Relaxed structures: P4/mmm NbRu(101) on Fm-3m Th(111)

4 cells of NbRu(101) on 5 of Th(111), with [010] along [1-21]; the film is strained by +1.2% and −2.6% in the plane and +1.1% along its normal. The learned potential PET-MAD placed the film on the substrate, for up to three pairs of terminations. DFT then relaxed up to 6 Å on each side of the interface, with the rest of the substrate held and the rest of the film rigid, and the same atoms of each slab alone.

The interface (24 Nb, 24 Ru and 20 Th atoms), relaxed in r2SCAN+rVV10:
68
Lattice="0 6.1505 0 -8.8775 -3.0753 0 0 0 35.84" pbc="T T F"
Th -7.102 0.036 6.647
Th -3.551 0.036 6.647
Th 0 0.036 6.647
Th -5.326 3.111 6.647
Th -1.775 3.111 6.647
Th -7.102 -2.043 9.399
Th -5.327 1.033 9.399
Th -1.776 1.033 9.399
Th -3.551 4.108 9.399
Th 0 4.108 9.399
Th -1.782 5.112 12.247
Th -8.855 -1.103 12.317
Th -5.341 -1.075 12.279
Th -7.083 2.047 12.268
Th -3.494 2.038 12.298
Th -5.534 0.759 15.078
Th -0.193 3.847 15.051
Th -3.74 3.882 15.129
Th -2.048 0.776 15.335
Th -7.247 -2.295 15.374
Nb -4.72 -0.651 17.788
Nb -4.725 2.428 17.788
Nb -0.278 2.419 17.784
Nb -0.28 5.507 17.792
Ru -6.899 0.913 17.906
Ru -2.517 3.979 17.921
Ru -2.494 0.913 18.048
Ru -6.947 -2.17 18.077
Nb -2.504 -0.65 20.145
Ru -4.741 0.898 20.116
Ru -0.294 0.903 20.129
Ru -4.712 3.972 20.116
Ru -0.284 3.974 20.103
Nb -6.944 -0.63 20.157
Nb -6.948 2.418 20.152
Nb -2.505 2.443 20.151
Ru -6.902 -2.177 22.244
Ru -2.467 0.898 22.243
Ru -6.904 0.897 22.262
Ru -2.457 3.974 22.254
Nb -4.663 -0.642 22.529
Nb -4.67 2.435 22.53
Nb -0.229 2.433 22.526
Nb -0.228 5.51 22.525
Ru -8.533 -2.178 24.696
Nb -6.314 -0.64 24.696
Nb -1.875 -0.64 24.696
Ru -8.533 0.898 24.696
Ru -4.094 0.898 24.696
Nb -6.314 2.435 24.696
Nb -1.875 2.435 24.696
Ru -4.094 3.973 24.696
Nb -8.485 -0.639 26.954
Nb -4.046 -0.639 26.954
Ru -6.258 0.9 27.039
Ru -1.819 0.9 27.039
Nb -8.485 2.436 26.954
Nb -4.046 2.436 26.954
Ru -6.258 3.975 27.039
Ru -1.819 3.975 27.039
Ru -8.477 -2.177 29.055
Ru -8.477 0.899 29.055
Ru -4.038 0.899 29.055
Ru -4.038 3.974 29.055
Nb -6.266 -0.639 29.29
Nb -6.266 2.436 29.29
Nb -1.827 2.436 29.29
Nb -1.827 5.511 29.29

The strained slab of P4/mmm NbRu(101) alone (24 Nb and 24 Ru atoms), relaxed in r2SCAN+rVV10:
48
Lattice="0 6.1505 0 -8.8775 -3.0753 0 0 0 25.6" pbc="T T F"
Nb -4.753 -0.648 7.05
Nb -4.753 2.427 7.05
Nb -0.314 2.427 7.05
Nb -0.314 5.503 7.05
Ru -6.963 -2.184 7.327
Ru -6.963 0.891 7.327
Ru -2.524 0.891 7.327
Ru -2.523 3.966 7.327
Nb -6.989 -0.649 9.383
Nb -2.55 -0.649 9.383
Ru -4.767 0.888 9.366
Ru -0.328 0.889 9.366
Nb -6.989 2.427 9.383
Nb -2.55 2.426 9.383
Ru -4.766 3.964 9.366
Ru -0.328 3.964 9.366
Ru -6.942 -2.185 11.515
Ru -6.942 0.89 11.515
Ru -2.504 0.89 11.515
Ru -2.504 3.965 11.515
Nb -4.72 -0.649 11.782
Nb -4.72 2.426 11.782
Nb -0.281 2.426 11.782
Nb -0.281 5.501 11.782
Ru -8.586 -2.186 13.954
Nb -6.367 -0.649 13.954
Nb -1.928 -0.648 13.954
Ru -8.586 0.889 13.954
Ru -4.147 0.889 13.954
Nb -6.367 2.427 13.954
Nb -1.928 2.427 13.954
Ru -4.147 3.964 13.954
Nb -8.538 -0.648 16.212
Nb -4.099 -0.648 16.212
Nb -8.538 2.428 16.212
Nb -4.099 2.428 16.212
Ru -6.311 -2.184 16.298
Ru -6.311 0.891 16.298
Ru -1.872 0.891 16.298
Ru -1.872 3.966 16.298
Ru -8.53 -2.185 18.313
Ru -8.53 0.89 18.313
Ru -4.091 0.89 18.313
Ru -4.091 3.965 18.313
Nb -6.319 -0.648 18.548
Nb -1.88 -0.648 18.548
Nb -6.319 2.427 18.548
Nb -1.88 2.427 18.548
